Relaxed structures: Fm-3m RbF(100) on P21/c Ca3WO6(10-1)

6 cells of RbF(100) on 2 of Ca3WO6(10-1), with [011] along [101]; the film is strained by +0.8% and −1.9% in the plane and +0.5% along its normal. The learned potential PET-MAD placed the film on the substrate, for up to three pairs of terminations. DFT then relaxed up to 6 Å on each side of the interface, with the rest of the substrate held and the rest of the film rigid, and the same atoms of each slab alone.

The interface (42 Ca, 42 F, 84 O, 42 Rb and 14 W atoms), relaxed in r2SCAN+rVV10:
224
Lattice="0 7.9672 0 -11.6228 0 0 0 0 51.84" pbc="T T F"
O -6.944 3.481 6.665
O -1.133 3.481 6.665
O -9.947 3.552 7.272
O -4.136 3.552 7.272
O -11.343 5.779 7.634
O -5.532 5.779 7.634
W -11.6 3.929 7.934
W -5.789 3.929 7.934
Ca -8.331 2.327 8.204
Ca -2.519 2.327 8.204
Ca -5.914 7.863 8.275
Ca -0.103 7.863 8.275
Ca -9.139 5.66 8.461
Ca -3.328 5.66 8.461
O -6.045 2.057 8.664
O -0.234 2.057 8.664
O -7.92 7.559 9.117
O -2.108 7.559 9.117
O -7.428 4.346 9.151
O -1.617 4.346 9.151
O -10.594 4.245 9.76
O -4.783 4.245 9.76
O -10.405 7.358 9.998
O -4.594 7.358 9.998
O -9.037 1.754 10.295
O -3.225 1.754 10.295
Ca -6.138 5.728 10.778
Ca -0.326 5.728 10.778
Ca -11.303 2.082 10.868
Ca -5.492 2.082 10.868
W -8.746 7.927 10.871
W -2.935 7.927 10.871
Ca -8.745 3.923 10.983
Ca -2.933 3.923 10.983
O -8.412 6.125 11.454
O -2.6 6.125 11.454
O -7.118 0.484 11.715
O -1.306 0.484 11.715
O -6.846 3.496 12.113
O -1.035 3.496 12.113
O -9.733 0.329 12.457
O -3.922 0.329 12.457
O -10.019 3.344 12.728
O -4.208 3.344 12.728
O -11.312 5.707 13.007
O -5.5 5.707 13.007
Ca -8.369 1.875 13.553
Ca -2.558 1.875 13.553
W -5.811 3.916 13.646
W 0 3.916 13.646
Ca -5.811 7.899 13.646
Ca 0 7.899 13.646
Ca -9.065 5.956 13.738
Ca -3.253 5.956 13.738
O -6.122 2.125 14.285
O -0.311 2.125 14.285
O -7.415 4.488 14.563
O -1.604 4.488 14.563
O -7.701 7.502 14.834
O -1.89 7.502 14.834
O -10.607 4.33 15.216
O -4.796 4.33 15.216
O -10.321 7.344 15.487
O -4.51 7.344 15.487
O -9.028 1.74 15.766
O -3.217 1.74 15.766
Ca -6.159 5.876 16.312
Ca -0.348 5.876 16.312
Ca -8.717 3.933 16.405
Ca -2.906 3.933 16.405
W -8.717 7.916 16.405
W -2.906 7.916 16.405
Ca -11.275 1.99 16.497
Ca -5.464 1.99 16.497
O -8.406 6.125 17.044
O -2.595 6.125 17.044
O -7.113 0.521 17.322
O -1.302 0.521 17.322
O -6.827 3.536 17.593
O -1.016 3.536 17.593
O -9.733 0.363 17.975
O -3.922 0.363 17.975
O -10.019 3.378 18.246
O -4.208 3.378 18.246
O -11.312 5.741 18.525
O -5.5 5.741 18.525
Ca -8.369 1.909 19.072
Ca -2.558 1.909 19.072
W -5.811 3.95 19.164
W 0 3.95 19.164
Ca -5.811 7.933 19.164
Ca 0 7.933 19.164
Ca -9.065 5.99 19.256
Ca -3.253 5.99 19.256
O -6.122 2.159 19.803
O -0.311 2.159 19.803
O -7.415 4.522 20.081
O -1.604 4.522 20.081
O -7.701 7.536 20.352
O -1.89 7.536 20.352
O -10.599 4.388 20.703
O -4.78 4.399 20.693
O -4.512 7.364 20.998
O -10.342 7.396 21.073
O -3.166 1.758 21.309
O -9.008 1.723 21.389
Ca -8.707 3.922 21.793
Ca -2.914 3.962 21.831
Ca -6.124 5.838 21.911
Ca -0.367 5.853 21.876
W -8.695 7.873 21.937
W -2.931 7.906 21.931
Ca -11.321 2.017 22.046
Ca -5.451 1.972 22.085
O -8.421 6.063 22.465
O -2.647 6.128 22.558
O -7.087 0.42 22.9
O -1.319 0.475 22.937
O -6.841 3.541 23.029
O -1.048 3.571 23.058
O -3.977 0.434 23.456
O -10.027 3.447 23.645
O -4.228 3.47 23.646
O -9.614 0.258 23.651
O -11.381 5.773 24.049
O -5.616 5.755 24.125
Ca -8.274 2.086 24.187
Ca -2.526 2.094 24.249
Ca -9.127 5.599 24.537
Ca -3.328 5.628 24.71
W -5.88 3.924 24.776
W -0.037 3.941 24.772
Ca -11.517 7.911 24.762
Ca -5.709 7.862 24.928
O -6.157 2.089 25.216
O -0.37 2.116 25.227
O -7.527 4.328 25.52
O -1.616 4.441 25.58
O -4.694 4.253 26.108
O -10.492 4.394 26.089
F -3.713 7.41 26.169
F -10.859 7.638 26.925
F -6.847 7.566 26.928
Rb -8.495 1.819 27.743
Rb -4.726 2.031 27.751
Rb -0.735 1.89 28.014
Rb -8.577 5.399 27.989
Rb -0.656 5.378 28.032
Rb -4.843 5.678 28.273
F -6.675 3.611 28.605
F -2.735 3.676 28.578
F -10.383 3.431 28.722
F -8.56 1.515 31.133
F -4.681 1.511 31.075
F -0.834 1.522 31.073
F -8.561 5.663 31.075
F -4.704 5.655 31.144
F -0.81 5.655 31.078
Rb -10.497 7.588 31.123
Rb -6.643 7.593 31.148
Rb -10.485 3.583 31.239
Rb -6.648 3.558 31.18
Rb -2.764 3.577 31.157
Rb -2.75 7.568 31.206
Rb -8.568 1.593 33.948
Rb -4.694 1.593 33.948
Rb -0.82 1.593 33.948
F -10.505 3.585 33.948
F -6.631 3.585 33.948
F -2.757 3.585 33.948
Rb -8.568 5.577 33.948
Rb -4.694 5.577 33.948
Rb -0.82 5.577 33.948
F -10.505 7.568 33.948
F -6.631 7.568 33.948
F -2.757 7.568 33.948
F -8.568 1.593 36.756
F -4.694 1.593 36.756
F -0.82 1.593 36.756
Rb -10.505 3.585 36.756
Rb -6.631 3.585 36.756
Rb -2.757 3.585 36.756
F -8.568 5.577 36.756
F -4.694 5.577 36.756
F -0.82 5.577 36.756
Rb -10.505 7.568 36.756
Rb -6.631 7.568 36.756
Rb -2.757 7.568 36.756
Rb -8.568 1.593 39.564
Rb -4.694 1.593 39.564
Rb -0.82 1.593 39.564
F -10.505 3.585 39.564
F -6.631 3.585 39.564
F -2.757 3.585 39.564
Rb -8.568 5.577 39.564
Rb -4.694 5.577 39.564
Rb -0.82 5.577 39.564
F -10.505 7.568 39.564
F -6.631 7.568 39.564
F -2.757 7.568 39.564
F -8.565 1.6 42.401
F -4.691 1.6 42.401
F -0.816 1.6 42.401
Rb -10.497 3.593 42.367
Rb -6.622 3.593 42.367
Rb -2.748 3.593 42.367
F -8.565 5.583 42.401
F -4.691 5.583 42.401
F -0.816 5.583 42.401
Rb -10.497 7.577 42.367
Rb -6.622 7.577 42.367
Rb -2.748 7.577 42.367
F -10.506 3.585 45.128
F -6.631 3.585 45.128
F -2.757 3.585 45.128
F -10.506 7.569 45.128
F -6.631 7.569 45.128
F -2.757 7.569 45.128
Rb -8.568 1.595 45.185
Rb -4.694 1.595 45.185
Rb -0.82 1.595 45.185
Rb -8.568 5.578 45.185
Rb -4.694 5.578 45.185
Rb -0.82 5.578 45.185

The strained slab of Fm-3m RbF(100) alone (42 F and 42 Rb atoms), relaxed in r2SCAN+rVV10:
84
Lattice="0 7.9672 0 -11.6228 0 0 0 0 30.24" pbc="T T F"
Rb -8.581 1.592 6.697
Rb -4.704 1.582 6.694
Rb -0.831 1.588 6.689
F -6.646 3.575 6.748
F -2.769 3.579 6.75
Rb -8.574 5.576 6.687
Rb -4.699 5.564 6.696
Rb -0.83 5.575 6.708
F -10.518 3.581 6.752
F -10.514 7.565 6.752
F -6.639 7.56 6.752
F -2.768 7.559 6.751
F -8.574 1.587 9.486
F -4.697 1.579 9.485
F -0.825 1.578 9.483
Rb -10.509 3.57 9.516
Rb -6.629 3.572 9.517
Rb -2.756 3.571 9.517
F -8.573 5.564 9.479
F -4.697 5.564 9.484
F -0.826 5.565 9.489
Rb -10.502 7.556 9.515
Rb -6.632 7.554 9.515
Rb -2.757 7.555 9.518
Rb -8.571 1.579 12.316
Rb -4.697 1.579 12.316
Rb -0.822 1.579 12.316
F -10.508 3.571 12.316
F -6.634 3.571 12.316
F -2.759 3.571 12.316
Rb -8.571 5.562 12.316
Rb -4.697 5.562 12.316
Rb -0.822 5.562 12.316
F -10.508 7.554 12.316
F -6.634 7.554 12.316
F -2.759 7.554 12.316
F -8.571 1.579 15.124
F -4.697 1.579 15.124
F -0.822 1.579 15.124
Rb -10.508 3.571 15.124
Rb -6.634 3.571 15.124
Rb -2.759 3.571 15.124
F -8.571 5.562 15.124
F -4.697 5.562 15.124
F -0.822 5.562 15.124
Rb -10.508 7.554 15.124
Rb -6.634 7.554 15.124
Rb -2.759 7.554 15.124
Rb -8.571 1.579 17.932
Rb -4.697 1.579 17.932
Rb -0.822 1.579 17.932
F -10.508 3.571 17.932
F -6.634 3.571 17.932
F -2.759 3.571 17.932
Rb -8.571 5.562 17.932
Rb -4.697 5.562 17.932
Rb -0.822 5.562 17.932
F -10.508 7.554 17.932
F -6.634 7.554 17.932
F -2.759 7.554 17.932
Rb -10.5 3.579 20.736
Rb -6.625 3.579 20.736
Rb -2.751 3.579 20.736
Rb -10.5 7.562 20.736
Rb -6.625 7.562 20.736
Rb -2.751 7.562 20.736
F -8.568 1.586 20.769
F -4.693 1.586 20.769
F -0.819 1.586 20.769
F -8.568 5.569 20.769
F -4.693 5.569 20.769
F -0.819 5.569 20.769
F -10.508 3.571 23.497
F -6.634 3.571 23.497
F -2.76 3.571 23.497
F -10.508 7.555 23.497
F -6.634 7.555 23.497
F -2.76 7.555 23.497
Rb -8.571 1.58 23.553
Rb -4.697 1.58 23.553
Rb -0.823 1.58 23.553
Rb -8.571 5.564 23.553
Rb -4.697 5.564 23.553
Rb -0.823 5.564 23.553

The interface (42 Ca, 42 F, 84 O, 42 Rb and 14 W atoms), relaxed in r2SCAN+rVV10:
224
Lattice="0 7.9672 0 -11.6228 0 0 0 0 51.2" pbc="T T F"
O -9.257 0.065 6.646
O -3.445 0.065 6.646
O -6.104 5.628 6.838
O -0.292 5.628 6.838
O -9.851 3.934 6.863
O -4.04 3.934 6.863
O -6.166 2.253 7.246
O -0.354 2.253 7.246
Ca -8.482 6.052 7.286
Ca -2.67 6.052 7.286
Ca -11.291 7.881 7.316
Ca -5.48 7.881 7.316
Ca -8.524 1.993 7.397
Ca -2.712 1.993 7.397
W -11.516 4.007 7.638
W -5.705 4.007 7.638
O -7.484 4.222 8.45
O -1.672 4.222 8.45
O -7.457 7.488 8.884
O -1.646 7.488 8.884
O -10.827 4.114 9.333
O -5.016 4.114 9.333
O -10.232 7.254 9.348
O -4.42 7.254 9.348
O -9.079 1.683 9.63
O -3.267 1.683 9.63
Ca -8.718 3.918 10.297
Ca -2.907 3.918 10.297
Ca -6.148 5.966 10.273
Ca -0.336 5.966 10.273
W -8.692 7.864 10.274
W -2.88 7.864 10.274
Ca -11.238 1.935 10.578
Ca -5.427 1.935 10.578
O -8.391 6.091 10.977
O -2.58 6.091 10.977
O -7.125 0.533 11.29
O -1.314 0.533 11.29
O -6.86 3.484 11.545
O -1.049 3.484 11.545
O -9.733 0.329 11.89
O -3.922 0.329 11.89
O -10.019 3.344 12.161
O -4.208 3.344 12.161
O -11.312 5.707 12.439
O -5.5 5.707 12.439
Ca -8.369 1.875 12.986
Ca -2.558 1.875 12.986
W -5.811 3.916 13.078
W 0 3.916 13.078
Ca -5.811 7.899 13.078
Ca 0 7.899 13.078
Ca -9.065 5.956 13.171
Ca -3.253 5.956 13.171
O -6.122 2.125 13.717
O -0.311 2.125 13.717
O -7.415 4.488 13.996
O -1.604 4.488 13.996
O -7.701 7.502 14.267
O -1.89 7.502 14.267
O -10.607 4.33 14.649
O -4.796 4.33 14.649
O -10.321 7.344 14.92
O -4.51 7.344 14.92
O -9.028 1.74 15.198
O -3.217 1.74 15.198
Ca -6.159 5.876 15.745
Ca -0.348 5.876 15.745
Ca -8.717 3.933 15.837
Ca -2.906 3.933 15.837
W -8.717 7.916 15.837
W -2.906 7.916 15.837
Ca -11.275 1.99 15.93
Ca -5.464 1.99 15.93
O -8.406 6.125 16.477
O -2.595 6.125 16.477
O -7.113 0.521 16.755
O -1.302 0.521 16.755
O -6.827 3.536 17.026
O -1.016 3.536 17.026
O -9.733 0.363 17.408
O -3.922 0.363 17.408
O -10.019 3.378 17.679
O -4.208 3.378 17.679
O -11.312 5.741 17.957
O -5.5 5.741 17.957
Ca -8.369 1.909 18.504
Ca -2.558 1.909 18.504
W -5.811 3.95 18.596
W 0 3.95 18.596
Ca -5.811 7.933 18.596
Ca 0 7.933 18.596
Ca -9.065 5.99 18.689
Ca -3.253 5.99 18.689
O -6.122 2.159 19.236
O -0.311 2.159 19.236
O -7.415 4.522 19.514
O -1.604 4.522 19.514
O -7.701 7.536 19.785
O -1.89 7.536 19.785
O -10.56 4.427 20.126
O -4.753 4.342 20.162
O -10.305 7.421 20.413
O -4.531 7.425 20.424
O -3.141 1.778 20.724
O -9.02 1.805 20.762
Ca -6.054 5.916 21.235
Ca -0.365 5.981 21.196
Ca -11.28 1.655 21.318
Ca -5.394 1.838 21.312
Ca -2.874 3.922 21.433
Ca -8.741 4.007 21.402
W -2.884 7.942 21.433
W -8.675 7.955 21.376
O -2.665 6.135 22.007
O -8.27 6.2 22.029
O -1.245 0.368 22.248
O -7.13 0.656 22.267
O -0.744 3.449 22.279
O -6.614 3.606 22.348
O -4.023 0.51 22.85
O -9.815 0.313 22.873
O -11.362 5.724 23.418
O -3.931 3.746 23.549
O -9.644 3.888 23.57
O -5.418 5.797 23.69
W -11.574 3.882 23.834
W -5.83 3.948 23.93
Ca -6.015 0.003 24.085
Ca -8.735 1.801 24.24
Ca -8.966 6.141 24.287
Ca -0.175 7.866 24.284
Ca -3.043 5.914 24.426
O -11.201 2.197 24.566
Ca -3.191 1.836 24.709
O -5.625 2.251 24.71
O -1.318 4.233 24.978
O -7.198 4.366 25.043
O -7.907 7.943 25.141
O -2.204 7.868 25.071
F -10.634 6.552 25.927
F -3.73 5.715 26.671
F -3.518 2.025 27.051
Rb -5.838 0.064 27.397
Rb -9.386 4.071 27.42
Rb -5.702 3.993 27.498
Rb -1.637 0.038 27.602
Rb -9.322 0.151 27.624
Rb -1.709 3.956 27.595
F -11.394 2.085 27.925
F -7.575 2.142 27.892
F -7.552 5.991 27.996
F -5.542 0.107 30.399
Rb -3.642 2.059 30.398
F -1.752 4.136 30.437
F -1.76 0.007 30.473
Rb -11.392 2.074 30.535
Rb -7.563 2.088 30.518
F -5.517 4.024 30.496
F -9.533 4.112 30.482
Rb -3.726 6.051 30.485
F -9.509 0.039 30.557
Rb -7.514 6.038 30.563
Rb -11.388 6.061 30.58
Rb -9.471 0.077 33.304
Rb -5.597 0.077 33.304
Rb -1.722 0.077 33.304
F -11.408 2.069 33.304
F -7.534 2.069 33.304
F -3.659 2.069 33.304
Rb -9.471 4.06 33.304
Rb -5.597 4.06 33.304
Rb -1.722 4.06 33.304
F -11.408 6.052 33.304
F -7.534 6.052 33.304
F -3.659 6.052 33.304
F -9.471 0.077 36.112
F -5.597 0.077 36.112
F -1.722 0.077 36.112
Rb -11.408 2.069 36.112
Rb -7.534 2.069 36.112
Rb -3.659 2.069 36.112
F -9.471 4.06 36.112
F -5.597 4.06 36.112
F -1.722 4.06 36.112
Rb -11.408 6.052 36.112
Rb -7.534 6.052 36.112
Rb -3.659 6.052 36.112
Rb -9.471 0.077 38.92
Rb -5.597 0.077 38.92
Rb -1.722 0.077 38.92
F -11.408 2.069 38.92
F -7.534 2.069 38.92
F -3.659 2.069 38.92
Rb -9.471 4.06 38.92
Rb -5.597 4.06 38.92
Rb -1.722 4.06 38.92
F -11.408 6.052 38.92
F -7.534 6.052 38.92
F -3.659 6.052 38.92
Rb -11.4 2.077 41.724
Rb -7.525 2.077 41.724
Rb -3.651 2.077 41.724
Rb -11.4 6.06 41.724
Rb -7.525 6.06 41.724
Rb -3.651 6.06 41.724
F -9.468 0.083 41.757
F -5.593 0.083 41.757
F -1.719 0.083 41.757
F -9.468 4.067 41.757
F -5.593 4.067 41.757
F -1.719 4.067 41.757
Rb -9.471 0.078 44.541
Rb -5.597 0.078 44.541
Rb -1.722 0.078 44.541
F -11.409 2.069 44.484
F -7.534 2.069 44.484
F -3.66 2.069 44.484
Rb -9.471 4.062 44.541
Rb -5.597 4.062 44.541
Rb -1.722 4.062 44.541
F -11.409 6.053 44.484
F -7.534 6.053 44.484
F -3.66 6.053 44.484
